Relaxed structures from a DFT study of the reaction O-H* + Ta(NMe2)5 → O-Ta(NMe2)4* + HNMe2 (first ligand exchange) on amorphous HfO2 with 6.7 OH per nm²

They can include metastable forms and reference structures, such as a clean host or a free molecule. Learned potentials proposed many of the starting structures, and made any amorphous part.

A slab (C10H44Hf28N5O63Ta), relaxed in r2SCAN+rVV10 with the first 49 atoms held:
151
Lattice="11.0452 0 0 -0.3012 10.8186 0 0 0 32.5" pbc="T T F"
H 3.936 6.808 6
O 4.147 7.473 6.655
H 0.503 1.544 7.021
H 2.618 3.776 7.005
O 1.034 0.885 7.479
O 1.971 3.436 7.627
H 6.892 8.544 7.691
O 1.544 9.102 7.869
O 9.528 8.735 8.066
Hf 3.057 7.979 8.209
H 4.377 10.627 8.22
O 2.018 6.307 8.3
O 4.565 9.685 8.312
O 6.901 8.257 8.61
Hf -0.088 9.996 8.559
O 10.165 4.413 8.75
Hf 2.333 1.742 8.914
O 4.261 1.958 8.916
Hf 1.026 4.792 8.981
H 6.879 6.044 8.958
O 9.872 0.572 9.287
O 6.962 5.309 9.578
O 7.571 2.533 9.751
Hf 8.725 8.243 9.782
O 1.72 0.124 9.932
Hf 5.617 9.168 10.042
O 1.548 3.061 10.13
Hf 8.717 4.309 10.109
O 3.958 7.954 10.117
Hf 5.618 2.347 10.356
O 9.403 6.454 10.389
O 10.53 9.066 10.431
O 5.564 0.263 10.567
Hf 8.797 1.012 10.78
O 7.66 9.826 10.836
O 0.983 5.385 10.872
O 5.046 4.194 10.951
O 6.887 7.56 10.973
O 9.74 2.813 11.216
Hf 6.206 5.764 11.69
O 1.466 8.172 11.661
Hf 0.733 10.249 11.7
Hf -0.152 6.857 11.828
Hf 0.517 3.438 11.92
O 7.726 4.499 11.956
O 4.279 2.079 12.061
O 6.846 1.814 12.203
Hf 3.387 7.977 12.179
O 5.192 9.052 12.168
O 9.98 0.175 12.255
O 1.004 1.496 12.362
O 4.18 6.127 12.351
Hf 5.148 0.298 12.644
O 10.289 5.044 12.597
O 2.787 10.193 12.553
Hf 7.386 8.693 12.746
Hf 4.028 3.953 12.818
O 9.412 8.106 12.815
O 2.057 4.017 13.148
O 6.768 6.884 13.461
O 6.717 10.465 13.473
Hf 7.489 3.149 13.582
O 5.805 4.312 13.592
O 0.457 9.916 13.739
O 0.405 6.874 13.919
Hf 10.791 1.067 13.995
O -0.058 3.165 14.224
O 3.019 8.119 14.248
O 8.869 1.746 14.264
O 4.481 0.061 14.54
Hf 10.255 5.162 14.58
O 3.842 2.777 14.824
O 8.299 4.733 14.806
H 5.734 4.995 14.849
Hf 10.17 8.616 14.76
Hf 2.275 10.108 14.765
O 7.908 8.75 14.882
O 6.564 1.906 15.03
Hf 7.885 0.168 15.131
O 1.544 1.227 15.105
Hf 1.881 3.328 15.111
O 3.23 5.209 15.107
Hf 7.472 6.674 15.359
Hf 1.941 6.815 15.37
O 9.601 10.525 15.391
O 9.5 6.854 15.634
O 0.763 5.061 15.835
O 5.828 5.449 15.775
O 1.001 8.627 15.874
Hf 4.882 1.497 16.006
O 3.409 0.002 16.715
O 6.51 0.018 16.722
Hf 4.24 4.769 16.859
H 5.947 9.951 17.007
O 2.41 3.61 17.206
O 2.981 6.575 17.218
O 6.823 7.373 17.19
O 4.985 2.978 17.339
H 2.743 0.217 17.375
H 1.684 4.202 17.454
H 8.775 5.28 17.515
H 7.279 4.318 17.603
H 7.446 7.863 17.733
H 3.091 7.239 17.901
H 8.833 3.627 18.096
C 8.217 4.541 18.109
H 5.887 6.33 18.065
O 5.341 5.591 18.489
H 5.726 3.136 18.887
H 6.888 1.256 19.159
N 8.015 5.038 19.458
H 9.938 5.918 19.472
H 3.246 5.995 19.52
H 7.368 8.909 19.547
H 7.991 2.533 19.717
H 4.97 8.796 19.803
H 4.604 1.349 19.881
C 7.047 2.032 19.916
N 5.934 3.002 19.898
H 9.882 4.277 20.112
C 9.322 5.226 20.067
H 8.372 7.535 20.059
H 3.847 2.921 20.179
H 2.462 4.616 20.306
C 7.526 8.158 20.337
C 4.725 2.315 20.385
Ta 6.227 5.371 20.414
C 3.064 5.523 20.48
N 6.33 7.365 20.549
C 5.195 8.25 20.733
H 7.1 1.551 20.894
H 4.313 7.691 21.035
H 9.236 5.623 21.078
H 2.433 6.198 21.079
N 4.307 5.229 21.163
H 7.789 8.72 21.246
H 4.802 2.144 21.46
H 5.41 9.007 21.502
H 8.073 3.272 21.781
N 7.058 5.057 22.216
H 3.266 3.839 22.377
C 3.973 4.678 22.465
C 7.79 3.88 22.635
H 4.86 4.32 22.984
H 6.35 6.854 23.043
H 3.481 5.435 23.096
H 8.71 4.164 23.166
H 7.201 3.258 23.327
C 6.939 5.984 23.327
H 7.931 6.32 23.66
H 6.455 5.508 24.192

A slab (C10H44Hf28N5O63Ta), relaxed in r2SCAN+rVV10 with the first 49 atoms held:
151
Lattice="11.0452 0 0 -0.3012 10.8186 0 0 0 32.5" pbc="T T F"
H 3.936 6.808 6
O 4.147 7.473 6.655
H 0.503 1.544 7.021
H 2.618 3.776 7.005
O 1.034 0.885 7.479
O 1.971 3.436 7.627
H 6.892 8.544 7.691
O 1.544 9.102 7.869
O 9.528 8.735 8.066
Hf 3.057 7.979 8.209
H 4.377 10.627 8.22
O 2.018 6.307 8.3
O 4.565 9.685 8.312
O 6.901 8.257 8.61
Hf -0.088 9.996 8.559
O 10.165 4.413 8.75
Hf 2.333 1.742 8.914
O 4.261 1.958 8.916
Hf 1.026 4.792 8.981
H 6.879 6.044 8.958
O 9.872 0.572 9.287
O 6.962 5.309 9.578
O 7.571 2.533 9.751
Hf 8.725 8.243 9.782
O 1.72 0.124 9.932
Hf 5.617 9.168 10.042
O 1.548 3.061 10.13
Hf 8.717 4.309 10.109
O 3.958 7.954 10.117
Hf 5.618 2.347 10.356
O 9.403 6.454 10.389
O 10.53 9.066 10.431
O 5.564 0.263 10.567
Hf 8.797 1.012 10.78
O 7.66 9.826 10.836
O 0.983 5.385 10.872
O 5.046 4.194 10.951
O 6.887 7.56 10.973
O 9.74 2.813 11.216
Hf 6.206 5.764 11.69
O 1.466 8.172 11.661
Hf 0.733 10.249 11.7
Hf -0.152 6.857 11.828
Hf 0.517 3.438 11.92
O 7.726 4.499 11.956
O 4.279 2.079 12.061
O 6.846 1.814 12.203
Hf 3.387 7.977 12.179
O 5.192 9.052 12.168
O 9.957 0.16 12.264
O 0.981 1.477 12.339
O 4.174 6.113 12.332
O 2.796 10.175 12.548
Hf 5.153 0.299 12.638
O 10.296 5.038 12.597
Hf 7.389 8.7 12.739
Hf 4.029 3.998 12.774
O 9.414 8.093 12.787
O 2.087 3.881 13.155
O 6.749 6.886 13.468
O 6.692 10.459 13.483
Hf 7.476 3.128 13.614
O 5.775 4.263 13.619
O 0.456 9.902 13.731
O 0.398 6.866 13.916
Hf 10.787 1.06 13.988
O -0.074 3.152 14.222
O 3.022 8.106 14.241
O 8.862 1.73 14.258
O 4.427 0.154 14.529
Hf 10.221 5.151 14.582
Hf 10.163 8.599 14.749
O 8.275 4.704 14.812
O 7.954 8.769 14.82
Hf 2.257 10.087 14.761
H 5.768 4.939 14.912
O 3.201 5.189 15.019
Hf 7.914 0.132 15.135
O 1.567 1.221 15.071
O 6.564 1.863 15.081
Hf 1.851 3.315 15.148
O 3.895 2.855 15.259
Hf 7.427 6.708 15.375
Hf 1.933 6.795 15.36
O 9.632 10.521 15.394
O 9.467 6.845 15.611
O 0.746 5.043 15.819
O 5.843 5.379 15.84
O 1.003 8.606 15.868
Hf 4.943 1.329 16.104
O 3.117 10.689 16.714
O 6.24 10.684 16.687
Hf 4.19 4.597 16.765
O 6.655 7.772 16.909
H 6.163 9.744 16.954
O 2.344 3.557 17.234
O 3.004 6.454 17.168
O 5.09 2.824 17.531
H 2.516 10.759 17.461
H 1.671 4.12 17.632
H 6.2 7.276 17.596
H 7.15 4.321 17.708
H 8.229 5.744 17.766
H 2.879 6.92 17.998
H 8.85 4.152 18.17
C 7.955 4.792 18.264
H 5.471 2.869 18.489
O 4.939 5.215 18.621
H 7.213 1.381 18.824
H 4.765 6.127 18.88
H 4.987 0.845 19.441
N 7.612 5.015 19.646
H 2.829 5.34 19.643
H 8.062 2.655 19.739
H 7.124 7.412 19.688
C 7.238 1.946 19.768
H 9.239 6.354 19.849
H 5.717 8.493 19.783
N 5.97 2.636 20.01
C 4.943 1.619 20.224
H 3.952 2.069 20.208
H 2.059 3.847 20.196
H 9.567 4.706 20.4
C 8.789 5.486 20.356
C 6.354 7.796 20.355
C 2.645 4.724 20.521
H 7.445 1.213 20.56
Ta 5.839 4.684 20.636
N 5.575 6.715 20.932
H 6.842 8.406 21.133
H 5.079 1.097 21.183
N 3.876 4.338 21.167
H 1.999 5.294 21.209
H 3.853 7.932 21.189
H 8.548 5.783 21.375
C 4.538 7.292 21.77
H 2.867 2.759 22.161
H 6.711 2.275 22.305
H 3.956 6.513 22.258
C 3.537 3.606 22.376
N 6.628 4.375 22.445
H 4.973 7.94 22.548
H 4.424 3.215 22.87
C 7.01 3.076 22.974
H 6.721 6.387 23.047
H 8.098 3.017 23.123
H 3.005 4.253 23.092
C 6.926 5.394 23.438
H 7.983 5.345 23.738
H 6.543 2.903 23.954
H 6.329 5.24 24.347

A slab (C10H44Hf28N5O63Ta), relaxed in r2SCAN+rVV10 with the first 49 atoms held:
151
Lattice="11.0452 0 0 -0.3012 10.8186 0 0 0 32.5" pbc="T T F"
H 3.936 6.808 6
O 4.147 7.473 6.655
H 0.503 1.544 7.021
H 2.618 3.776 7.005
O 1.034 0.885 7.479
O 1.971 3.436 7.627
H 6.892 8.544 7.691
O 1.544 9.102 7.869
O 9.528 8.735 8.066
Hf 3.057 7.979 8.209
H 4.377 10.627 8.22
O 2.018 6.307 8.3
O 4.565 9.685 8.312
O 6.901 8.257 8.61
Hf -0.088 9.996 8.559
O 10.165 4.413 8.75
Hf 2.333 1.742 8.914
O 4.261 1.958 8.916
Hf 1.026 4.792 8.981
H 6.879 6.044 8.958
O 9.872 0.572 9.287
O 6.962 5.309 9.578
O 7.571 2.533 9.751
Hf 8.725 8.243 9.782
O 1.72 0.124 9.932
Hf 5.617 9.168 10.042
O 1.548 3.061 10.13
Hf 8.717 4.309 10.109
O 3.958 7.954 10.117
Hf 5.618 2.347 10.356
O 9.403 6.454 10.389
O 10.53 9.066 10.431
O 5.564 0.263 10.567
Hf 8.797 1.012 10.78
O 7.66 9.826 10.836
O 0.983 5.385 10.872
O 5.046 4.194 10.951
O 6.887 7.56 10.973
O 9.74 2.813 11.216
Hf 6.206 5.764 11.69
O 1.466 8.172 11.661
Hf 0.733 10.249 11.7
Hf -0.152 6.857 11.828
Hf 0.517 3.438 11.92
O 7.726 4.499 11.956
O 4.279 2.079 12.061
O 6.846 1.814 12.203
Hf 3.387 7.977 12.179
O 5.192 9.052 12.168
O 9.958 0.16 12.263
O 0.981 1.478 12.339
O 4.174 6.113 12.333
O 2.796 10.176 12.548
Hf 5.153 0.299 12.639
O 10.297 5.038 12.598
Hf 7.389 8.7 12.74
Hf 4.029 3.997 12.773
O 9.415 8.092 12.788
O 2.087 3.88 13.156
O 6.749 6.886 13.468
O 6.692 10.459 13.484
Hf 7.476 3.129 13.614
O 5.774 4.264 13.618
O 0.457 9.903 13.731
O 0.399 6.866 13.916
Hf 10.787 1.06 13.988
O -0.073 3.152 14.223
O 3.023 8.108 14.241
O 8.862 1.73 14.256
O 4.427 0.157 14.529
Hf 10.222 5.151 14.583
Hf 10.164 8.599 14.749
O 8.275 4.704 14.81
O 7.954 8.768 14.821
Hf 2.258 10.089 14.762
H 5.767 4.941 14.911
O 3.2 5.189 15.02
Hf 7.915 0.132 15.135
O 1.568 1.222 15.071
O 6.566 1.864 15.083
Hf 1.852 3.316 15.149
O 3.896 2.857 15.26
Hf 7.428 6.707 15.375
Hf 1.934 6.797 15.36
O 9.633 10.521 15.394
O 9.469 6.844 15.61
O 0.745 5.044 15.822
O 5.841 5.381 15.838
O 1.003 8.607 15.868
Hf 4.943 1.333 16.106
O 3.117 10.692 16.715
O 6.24 10.685 16.688
Hf 4.19 4.598 16.766
O 6.664 7.766 16.915
H 6.162 9.746 16.958
O 2.343 3.562 17.237
O 3.005 6.456 17.168
O 5.088 2.826 17.534
H 2.514 10.765 17.46
H 1.669 4.132 17.623
H 6.223 7.264 17.607
H 7.141 4.29 17.697
H 8.239 5.699 17.735
H 2.883 6.927 17.995
H 8.841 4.103 18.149
C 7.956 4.755 18.244
H 5.463 2.872 18.499
O 4.946 5.224 18.621
H 7.165 1.353 18.841
H 4.774 6.141 18.864
H 4.918 0.873 19.451
N 7.626 4.995 19.625
H 8.034 2.623 19.74
H 2.845 5.408 19.668
H 7.188 7.399 19.673
C 7.197 1.93 19.777
H 9.279 6.304 19.801
H 5.815 8.52 19.795
N 5.942 2.645 20.009
C 4.896 1.65 20.233
H 3.913 2.118 20.221
H 2.073 3.912 20.207
C 8.817 5.451 20.322
H 9.579 4.656 20.369
C 6.437 7.798 20.352
C 2.66 4.784 20.54
H 7.39 1.203 20.58
Ta 5.855 4.701 20.631
N 5.63 6.735 20.924
H 6.951 8.384 21.132
H 5.027 1.127 21.192
N 3.892 4.391 21.183
H 2.016 5.348 21.233
H 3.945 8 21.193
H 8.59 5.764 21.34
C 4.611 7.336 21.769
H 2.874 2.824 22.187
H 6.671 2.281 22.318
H 4.008 6.57 22.251
C 3.551 3.667 22.396
N 6.655 4.385 22.435
H 5.066 7.965 22.55
H 4.436 3.273 22.89
C 7.01 3.081 22.97
H 6.806 6.398 23.019
H 8.098 2.99 23.096
H 3.024 4.322 23.109
C 6.999 5.403 23.413
H 8.061 5.334 23.69
H 6.56 2.933 23.962
H 6.419 5.269 24.337

A slab (C10H44Hf28N5O63Ta), relaxed in r2SCAN+rVV10 with the first 49 atoms held:
151
Lattice="11.0452 0 0 -0.3012 10.8186 0 0 0 32.5" pbc="T T F"
H 3.936 6.808 6
O 4.146 7.474 6.655
H 0.503 1.544 7.021
H 2.618 3.776 7.006
O 1.034 0.885 7.479
O 1.971 3.436 7.627
H 6.892 8.544 7.691
O 1.544 9.102 7.87
O 9.528 8.735 8.066
Hf 3.057 7.979 8.209
H 4.377 10.627 8.22
O 2.018 6.307 8.3
O 4.565 9.685 8.312
O 6.901 8.256 8.61
Hf -0.088 9.996 8.558
O 10.165 4.413 8.75
Hf 2.333 1.742 8.914
O 4.261 1.958 8.916
Hf 1.026 4.792 8.981
H 6.879 6.044 8.958
O 9.872 0.572 9.287
O 6.962 5.309 9.578
O 7.57 2.533 9.751
Hf 8.725 8.243 9.782
O 1.72 0.124 9.932
Hf 5.617 9.168 10.042
O 1.548 3.061 10.13
Hf 8.717 4.309 10.109
O 3.958 7.954 10.117
Hf 5.618 2.347 10.356
O 9.403 6.454 10.39
O 10.53 9.066 10.431
O 5.564 0.263 10.567
Hf 8.797 1.012 10.78
O 7.66 9.826 10.836
O 0.983 5.385 10.872
O 5.046 4.194 10.951
O 6.887 7.56 10.973
O 9.74 2.813 11.216
Hf 6.206 5.764 11.69
O 1.466 8.172 11.661
Hf 0.732 10.249 11.7
Hf -0.152 6.857 11.828
Hf 0.517 3.438 11.92
O 7.726 4.499 11.956
O 4.279 2.08 12.061
O 6.846 1.814 12.203
Hf 3.387 7.977 12.179
O 5.192 9.052 12.168
O 9.958 0.161 12.263
O 0.981 1.478 12.34
O 4.174 6.113 12.333
O 2.796 10.176 12.548
Hf 5.153 0.3 12.639
O 10.296 5.038 12.598
Hf 7.389 8.7 12.74
Hf 4.029 3.997 12.773
O 9.415 8.093 12.788
O 2.087 3.881 13.156
O 6.749 6.886 13.468
O 6.692 10.46 13.484
Hf 7.476 3.129 13.613
O 5.774 4.264 13.618
O 0.457 9.903 13.731
O 0.399 6.866 13.916
Hf 10.787 1.06 13.988
O -0.073 3.153 14.223
O 3.023 8.108 14.241
O 8.862 1.73 14.256
O 4.427 0.156 14.53
Hf 10.221 5.152 14.583
Hf 10.164 8.6 14.749
O 8.275 4.705 14.811
O 7.953 8.769 14.821
Hf 2.258 10.089 14.761
H 5.766 4.942 14.909
O 3.2 5.19 15.02
Hf 7.914 0.133 15.135
O 1.568 1.222 15.071
O 6.564 1.864 15.082
Hf 1.851 3.316 15.148
O 3.896 2.857 15.259
Hf 7.428 6.707 15.376
Hf 1.932 6.796 15.36
O 9.632 10.522 15.394
O 9.469 6.845 15.61
O 0.745 5.044 15.821
O 5.84 5.382 15.836
O 1.002 8.607 15.868
Hf 4.942 1.333 16.106
O 3.116 10.693 16.715
O 6.24 10.686 16.689
Hf 4.19 4.598 16.764
O 6.667 7.765 16.919
H 6.162 9.748 16.959
O 2.343 3.56 17.235
O 3.003 6.455 17.169
O 5.089 2.826 17.534
H 2.512 10.767 17.459
H 1.669 4.126 17.629
H 6.228 7.265 17.613
H 7.146 4.312 17.688
H 8.245 5.721 17.727
H 2.879 6.925 17.996
H 8.846 4.125 18.142
C 7.96 4.778 18.235
H 5.473 2.872 18.495
O 4.948 5.227 18.618
H 7.202 1.366 18.834
H 4.768 6.142 18.862
H 4.98 0.853 19.472
N 7.629 5.019 19.616
H 2.846 5.341 19.633
H 8.061 2.656 19.717
H 7.172 7.425 19.681
C 7.234 1.951 19.766
H 9.278 6.332 19.788
H 5.776 8.518 19.785
N 5.971 2.651 20.002
C 4.939 1.643 20.239
H 3.95 2.096 20.213
H 2.061 3.881 20.248
C 8.816 5.482 20.313
H 9.581 4.689 20.368
C 6.408 7.813 20.352
C 2.665 4.758 20.535
H 7.445 1.234 20.573
Ta 5.861 4.706 20.623
N 5.619 6.737 20.925
H 6.903 8.414 21.131
H 5.073 1.141 21.209
N 3.901 4.374 21.174
H 2.039 5.361 21.212
H 3.921 7.981 21.207
H 8.585 5.801 21.328
C 4.596 7.321 21.776
H 2.902 2.805 22.194
H 6.694 2.292 22.31
H 4.002 6.545 22.255
C 3.568 3.659 22.395
N 6.668 4.396 22.426
H 5.045 7.948 22.562
H 4.457 3.281 22.893
C 7.034 3.094 22.959
H 6.81 6.409 23.009
H 8.123 3.009 23.076
H 3.032 4.314 23.101
C 7.007 5.416 23.403
H 8.069 5.35 23.68
H 6.592 2.944 23.954
H 6.428 5.28 24.327

A slab (C8H37Hf28N4O63Ta), relaxed in r2SCAN+rVV10 with the first 49 atoms held:
141
Lattice="11.0452 0 0 -0.3012 10.8186 0 0 0 32.5" pbc="T T F"
H 3.936 6.808 6
O 4.147 7.473 6.655
H 0.503 1.544 7.021
H 2.618 3.776 7.005
O 1.034 0.885 7.479
O 1.971 3.436 7.627
H 6.892 8.544 7.691
O 1.544 9.102 7.869
O 9.528 8.735 8.066
Hf 3.057 7.979 8.209
H 4.377 10.627 8.22
O 2.018 6.307 8.3
O 4.565 9.685 8.312
O 6.901 8.257 8.61
Hf -0.088 9.996 8.559
O 10.165 4.413 8.75
Hf 2.333 1.742 8.914
O 4.261 1.958 8.916
Hf 1.026 4.792 8.981
H 6.879 6.044 8.958
O 9.872 0.572 9.287
O 6.962 5.309 9.578
O 7.571 2.533 9.751
Hf 8.725 8.243 9.782
O 1.72 0.124 9.932
Hf 5.617 9.168 10.042
O 1.548 3.061 10.13
Hf 8.717 4.309 10.109
O 3.958 7.954 10.117
Hf 5.618 2.347 10.356
O 9.403 6.454 10.389
O 10.53 9.066 10.431
O 5.564 0.263 10.567
Hf 8.797 1.012 10.78
O 7.66 9.826 10.836
O 0.983 5.385 10.872
O 5.046 4.194 10.951
O 6.887 7.56 10.973
O 9.74 2.813 11.216
Hf 6.206 5.764 11.69
O 1.466 8.172 11.661
Hf 0.733 10.249 11.7
Hf -0.152 6.857 11.828
Hf 0.517 3.438 11.92
O 7.726 4.499 11.956
O 4.279 2.079 12.061
O 6.846 1.814 12.203
Hf 3.387 7.977 12.179
O 5.192 9.052 12.168
O 9.968 0.162 12.258
O 0.987 1.479 12.343
O 4.171 6.118 12.327
Hf 5.146 0.299 12.647
O 10.297 5.042 12.591
O 2.799 10.183 12.555
Hf 4.027 3.997 12.777
O 9.409 8.095 12.82
Hf 7.38 8.681 12.756
O 2.08 3.895 13.138
O 6.749 6.877 13.461
O 6.7 10.452 13.492
Hf 7.481 3.131 13.591
O 5.789 4.276 13.581
O 0.461 9.908 13.736
O 0.419 6.864 13.914
Hf 10.787 1.058 13.984
O -0.074 3.154 14.214
O 8.862 1.73 14.251
O 3.031 8.121 14.252
O 4.441 0.166 14.544
Hf 10.254 5.156 14.574
O 8.293 4.732 14.775
H 5.732 5.007 14.813
Hf 10.179 8.601 14.764
Hf 2.273 10.105 14.765
O 7.906 8.731 14.896
O 3.203 5.21 14.976
Hf 7.899 0.151 15.138
O 1.568 1.227 15.071
O 6.566 1.888 15.078
Hf 1.858 3.32 15.123
O 3.909 2.881 15.169
Hf 7.484 6.648 15.381
Hf 1.951 6.801 15.378
O 9.612 10.514 15.384
O 9.514 6.835 15.628
O 5.821 5.425 15.748
O 0.764 5.044 15.817
O 1.002 8.619 15.869
Hf 4.929 1.414 16.121
Hf 4.214 4.62 16.731
O 3.127 10.739 16.725
O 6.227 10.764 16.712
H 7.339 3.649 16.872
H 6.031 9.901 17.096
O 2.371 3.571 17.176
O 3.011 6.406 17.18
H 8.703 2.604 17.31
O 6.992 7.191 17.283
H 2.817 0.01 17.462
H 8.825 4.352 17.541
O 5.075 2.848 17.574
C 8.122 3.501 17.608
H 1.704 4.153 17.559
H 7.635 7.685 17.799
H 3.162 6.879 18.001
H 5.9 5.977 18.229
O 5.224 5.293 18.415
N 7.584 3.378 18.934
H 7.261 0.903 19.058
H 1.867 2.628 19.312
Ta 5.623 3.426 19.541
H 3.207 1.503 19.574
H 5.842 10.471 19.635
H 9.246 2.302 19.667
H 2.149 4.971 19.818
C 6.691 0.565 19.92
C 8.662 3.208 19.889
H 9.365 4.055 19.852
H 7.453 5.811 19.906
C 2.707 2.388 19.974
N 3.64 3.492 20.077
N 5.772 1.594 20.373
C 2.952 4.685 20.52
H 3.647 5.52 20.598
H 7.39 0.279 20.721
H 8.274 3.125 20.904
C 6.955 5.831 20.876
H 6.361 6.757 20.939
H 2.284 2.127 20.956
N 6.129 4.657 21.051
H 4.52 0.176 21.323
C 5.066 1.106 21.542
H 2.469 4.535 21.497
H 7.728 5.889 21.656
H 4.353 1.839 21.907
H 5.775 0.878 22.352
C 5.625 4.588 22.405
H 4.918 3.767 22.518
H 5.111 5.518 22.692
H 6.443 4.437 23.126

A slab (C8H37Hf28N4O63Ta), relaxed in r2SCAN+rVV10 with the first 49 atoms held:
141
Lattice="11.0452 0 0 -0.3012 10.8186 0 0 0 32.5" pbc="T T F"
H 3.936 6.808 6
O 4.147 7.473 6.655
H 0.503 1.544 7.021
H 2.618 3.776 7.005
O 1.034 0.885 7.479
O 1.971 3.436 7.627
H 6.892 8.544 7.691
O 1.544 9.102 7.869
O 9.528 8.735 8.066
Hf 3.057 7.979 8.209
H 4.377 10.627 8.22
O 2.018 6.307 8.3
O 4.565 9.685 8.312
O 6.901 8.257 8.61
Hf -0.088 9.996 8.559
O 10.165 4.413 8.75
Hf 2.333 1.742 8.914
O 4.261 1.958 8.916
Hf 1.026 4.792 8.981
H 6.879 6.044 8.958
O 9.872 0.572 9.287
O 6.962 5.309 9.578
O 7.571 2.533 9.751
Hf 8.725 8.243 9.782
O 1.72 0.124 9.932
Hf 5.617 9.168 10.042
O 1.548 3.061 10.13
Hf 8.717 4.309 10.109
O 3.958 7.954 10.117
Hf 5.618 2.347 10.356
O 9.403 6.454 10.389
O 10.53 9.066 10.431
O 5.564 0.263 10.567
Hf 8.797 1.012 10.78
O 7.66 9.826 10.836
O 0.983 5.385 10.872
O 5.046 4.194 10.951
O 6.887 7.56 10.973
O 9.74 2.813 11.216
Hf 6.206 5.764 11.69
O 1.466 8.172 11.661
Hf 0.733 10.249 11.7
Hf -0.152 6.857 11.828
Hf 0.517 3.438 11.92
O 7.726 4.499 11.956
O 4.279 2.079 12.061
O 6.846 1.814 12.203
Hf 3.387 7.977 12.179
O 5.192 9.052 12.168
O 9.96 0.158 12.262
O 0.982 1.476 12.341
O 4.173 6.112 12.33
Hf 5.15 0.3 12.645
O 10.299 5.039 12.595
O 2.798 10.175 12.55
Hf 7.387 8.698 12.743
Hf 4.03 4.001 12.774
O 9.413 8.088 12.797
O 2.089 3.873 13.149
O 6.738 6.888 13.468
O 6.695 10.458 13.485
Hf 7.477 3.125 13.608
O 5.775 4.259 13.624
O 0.459 9.9 13.733
O 0.405 6.864 13.917
Hf 10.786 1.057 13.987
O -0.074 3.152 14.22
O 3.03 8.107 14.243
O 8.862 1.73 14.255
O 4.427 0.168 14.534
Hf 10.229 5.153 14.579
O 8.278 4.717 14.78
Hf 10.17 8.595 14.756
O 7.947 8.76 14.834
Hf 2.266 10.092 14.761
H 5.789 4.918 14.924
O 3.209 5.177 15.002
Hf 7.914 0.134 15.136
O 1.566 1.219 15.072
O 6.566 1.865 15.091
Hf 1.851 3.31 15.139
O 3.897 2.849 15.272
Hf 7.437 6.702 15.371
Hf 1.946 6.791 15.363
O 9.631 10.518 15.392
O 9.473 6.837 15.62
O 0.753 5.046 15.816
O 5.867 5.35 15.857
O 1.008 8.598 15.869
Hf 4.953 1.335 16.14
Hf 4.198 4.559 16.746
O 3.119 10.683 16.714
O 6.238 10.674 16.681
H 7.304 3.575 16.925
O 6.697 7.676 16.975
H 6.159 9.746 16.972
O 2.332 3.572 17.217
O 3.042 6.425 17.157
H 8.786 2.739 17.425
H 2.51 10.767 17.454
O 5.111 2.787 17.589
H 1.665 4.164 17.584
H 8.649 4.486 17.637
H 6.158 7.154 17.577
C 8.072 3.544 17.689
H 3.007 6.917 17.979
O 4.916 5.045 18.648
H 2.122 1.861 18.913
H 7.641 0.904 19.028
N 7.512 3.354 19.002
H 4.653 5.726 19.267
H 3.501 0.833 19.365
H 6.469 10.257 19.497
Ta 5.559 3.085 19.586
C 2.83 1.62 19.717
C 7.105 0.426 19.843
H 9.3 2.524 19.765
H 1.992 4.159 19.916
C 8.585 3.333 19.979
H 9.158 4.273 19.962
N 3.595 2.787 20.109
H 6.896 5.782 20.151
N 5.968 1.235 20.267
H 2.252 1.214 20.561
H 7.799 0.257 20.68
C 2.718 3.794 20.661
H 8.196 3.183 20.987
H 3.294 4.647 21.023
H 4.62 10.352 20.968
C 6.509 5.571 21.148
N 5.858 4.279 21.183
C 5.272 0.515 21.321
H 5.823 6.385 21.44
H 2.129 3.399 21.503
H 4.414 1.077 21.68
H 7.351 5.609 21.853
H 5.948 0.327 22.166
C 5.497 3.921 22.539
H 4.922 2.996 22.556
H 4.888 4.705 23.013
H 6.39 3.782 23.167
